Relaxed structures: F-43m GaP(110) on R-3m CaCN2(01-12)

1 cell of GaP(110) on 1 of CaCN2(01-12), with [1-10] along [2-1-10]; the film is strained by −1.0% and −4.6% in the plane and +1.4% along its normal. The learned potential PET-MAD placed the film on the substrate, for up to three pairs of terminations. DFT then relaxed up to 6 Å on each side of the interface, with the rest of the substrate held and the rest of the film rigid, and the same atoms of each slab alone.

The interface (7 C, 7 Ca, 10 Ga, 14 N and 10 P atoms), relaxed in r2SCAN+rVV10:
48
Lattice="3.6669 0 0 0 5.3789 0 0 0 51.2" pbc="T T F"
N 1.835 1.681 6.503
C 1.836 0.521 6.867
Ca 0.003 3.148 6.944
N 1.837 4.724 7.257
N 0 2.965 9.345
C 0 1.831 9.805
Ca 1.835 4.524 9.764
N 0.001 0.696 10.267
N 1.833 4.2 12.225
Ca 0 0.379 12.709
C 1.833 3.069 12.709
N 1.833 1.938 13.193
N 0 0.071 15.144
Ca 1.833 1.629 15.628
C 0 4.319 15.628
N 0 3.188 16.112
N 1.833 1.321 18.063
C 1.833 0.19 18.547
Ca 0 2.879 18.547
N 1.833 4.438 19.032
N 3.666 2.569 20.978
C 3.666 1.457 21.497
Ca 1.833 4.151 21.455
N 3.666 0.341 22.015
N 1.832 3.718 23.816
C 1.832 2.636 24.373
Ca 3.666 5.358 24.459
N 1.832 1.569 25.014
P 3.665 3.79 26.86
Ga 1.831 2.424 27.043
P 1.831 0.967 28.859
Ga 3.665 4.944 28.865
Ga 1.831 2.275 30.811
P 3.665 3.671 30.824
P 1.831 0.981 32.765
Ga 3.664 4.967 32.765
Ga 1.83 2.277 34.713
P 3.665 3.67 34.713
P 1.831 0.981 36.661
Ga 3.664 4.967 36.66
Ga 1.83 2.277 38.608
P 3.665 3.67 38.608
Ga 0.001 4.987 40.524
P 1.834 1.007 40.574
P 0.003 3.676 42.47
Ga 1.838 2.278 42.582
Ga 3.666 5.359 44.043
P 1.834 1.16 44.678

The strained slab of F-43m GaP(110) alone (10 Ga and 10 P atoms), relaxed in r2SCAN+rVV10:
20
Lattice="3.6669 0 0 0 5.3789 0 0 0 32" pbc="T T F"
P 3.658 3.863 6.992
Ga 1.825 2.684 7.642
Ga 3.659 4.966 9.091
P 1.826 0.992 9.204
P 3.659 3.707 11.104
Ga 1.825 2.304 11.153
P 1.825 0.993 13.078
Ga 3.657 4.979 13.077
Ga 1.824 2.29 15.025
P 3.659 3.682 15.025
P 1.825 0.993 16.973
Ga 3.657 4.979 16.973
Ga 1.824 2.29 18.92
P 3.659 3.682 18.921
Ga 3.661 4.999 20.837
P 1.827 1.019 20.887
P 3.664 3.689 22.782
Ga 1.831 2.29 22.895
Ga 3.66 5.371 24.356
P 1.827 1.173 24.99
